Relaxed structures: F-43m ZnS(100) on C2/c BiO2(100)

2 cells of ZnS(100) on 1 of BiO2(100), with [001] along [010]; the film is strained by +3.6% and −3.8% in the plane and +0.4% along its normal. The learned potential PET-MAD placed the film on the substrate, for up to three pairs of terminations. DFT then relaxed up to 6 Å on each side of the interface, with the rest of the substrate held and the rest of the film rigid, and the same atoms of each slab alone.

The strained slab of F-43m ZnS(100) alone (14 S and 14 Zn atoms), relaxed in r2SCAN+rVV10:
28
Lattice="5.1653 0 0 0 5.5623 0 0 0 30.24" pbc="T T F"
Zn 4.347 3.78 6.778
S 0.639 2.255 6.98
S 2.895 5.307 6.983
Zn 4.354 0.996 8.349
Zn 1.768 3.777 8.396
S 3.08 2.391 9.734
S 0.46 5.166 9.735
Zn 1.771 0.998 11.068
Zn 4.353 3.778 11.09
S 0.478 2.387 12.425
S 3.06 5.168 12.425
Zn 4.352 0.996 13.773
Zn 1.769 3.778 13.773
S 3.06 2.387 15.121
S 0.478 5.168 15.121
Zn 1.769 0.996 16.469
Zn 4.352 3.778 16.469
S 0.478 2.387 17.817
S 3.06 5.168 17.817
Zn 1.767 3.779 19.145
Zn 4.349 0.998 19.164
S 3.038 2.388 20.509
S 0.491 5.167 20.508
Zn 4.345 3.78 21.841
Zn 1.764 0.997 21.89
S 0.313 2.256 23.256
S 3.223 5.308 23.262
Zn 1.768 3.781 23.462

The interface (16 Bi, 32 O, 14 S and 14 Zn atoms), relaxed in r2SCAN+rVV10:
76
Lattice="5.1653 0 0 0 5.5623 0 0 0 56" pbc="T T F"
Bi 3.697 1.939 6.507
O 0.402 1.126 7.038
O 4.634 3.796 6.976
O 2.357 3.048 8.003
O 3.01 0.514 8.12
Bi 3.931 4.289 8.832
Bi 1.235 1.476 8.882
O 0.382 5.327 9.723
O 4.843 2.612 9.767
O 3.03 4.745 10.641
O 2.124 1.957 10.695
Bi 3.802 1.066 11.775
Bi 1.363 3.847 11.775
O 2.144 0.163 12.871
O 3.021 2.945 12.871
O 0.334 2.335 13.845
O 4.831 5.116 13.845
Bi 1.291 0.657 14.705
Bi 3.874 3.438 14.705
O 2.917 1.76 15.564
O 2.249 4.541 15.564
O 0.438 1.15 16.538
O 4.727 3.931 16.538
Bi 3.946 0.247 17.634
Bi 1.22 3.028 17.634
O 4.727 2.126 18.73
O 0.438 4.907 18.73
O 2.249 1.516 19.704
O 2.917 4.297 19.704
Bi 3.874 2.619 20.563
Bi 1.291 5.4 20.563
O 4.831 0.941 21.423
O 0.334 3.722 21.423
O 2.144 0.331 22.397
O 3.021 3.112 22.397
Bi 1.363 2.209 23.492
Bi 3.802 4.991 23.492
O 3.041 1.32 24.567
O 2.141 4.093 24.623
O 0.323 0.671 25.49
O 4.79 3.502 25.519
Bi 3.936 1.803 26.377
Bi 1.226 4.549 26.42
O 2.164 2.774 27.141
O 2.795 0.24 27.253
O 4.765 2.191 28.212
O 0.48 5.083 28.228
Bi 1.459 1.355 28.722
S 3.128 4.192 30.246
Zn 4.058 3.081 31.853
Zn 2.092 5.189 31.874
S 3.069 1.373 33.093
S 0.487 4.146 33.178
Zn 4.368 0.013 34.487
Zn 1.779 2.735 34.494
S 0.489 1.373 35.847
S 3.073 4.157 35.829
Zn 4.364 2.765 37.182
Zn 1.781 5.546 37.182
S 3.072 1.374 38.53
S 0.49 4.155 38.53
Zn 1.781 2.765 39.878
Zn 4.364 5.546 39.878
S 0.49 1.374 41.227
S 3.072 4.155 41.227
Zn 4.364 2.765 42.575
Zn 1.781 5.546 42.575
S 3.071 1.375 43.907
S 0.488 4.157 43.933
Zn 4.347 0.006 45.268
Zn 1.788 2.74 45.266
S 3.068 4.153 46.596
S 0.489 1.372 46.654
Zn 4.678 3.079 47.89
Zn 1.461 5.22 47.894
S 0.477 4.157 49.502

The strained slab of F-43m ZnS(100) alone (14 S and 14 Zn atoms), relaxed in r2SCAN+rVV10:
28
Lattice="5.1653 0 0 0 5.5623 0 0 0 33.6" pbc="T T F"
S 3.059 4.158 7.157
Zn 4.036 3.102 8.78
Zn 2.096 5.226 8.781
S 3.067 1.381 10.021
S 0.483 4.162 10.085
Zn 4.367 0.016 11.412
Zn 1.765 2.746 11.411
S 3.067 4.16 12.748
S 0.485 1.379 12.768
Zn 4.36 2.77 14.103
Zn 1.777 5.551 14.103
S 3.069 1.38 15.451
S 0.486 4.161 15.451
Zn 1.777 2.77 16.799
Zn 4.36 5.551 16.799
S 0.486 1.38 18.147
S 3.069 4.161 18.147
Zn 4.36 2.77 19.496
Zn 1.777 5.551 19.496
S 3.068 1.38 20.827
S 0.485 4.162 20.853
Zn 4.344 0.012 22.188
Zn 1.784 2.746 22.187
S 3.065 4.158 23.517
S 0.485 1.377 23.574
Zn 4.674 3.084 24.811
Zn 1.457 5.226 24.815
S 0.474 4.162 26.423
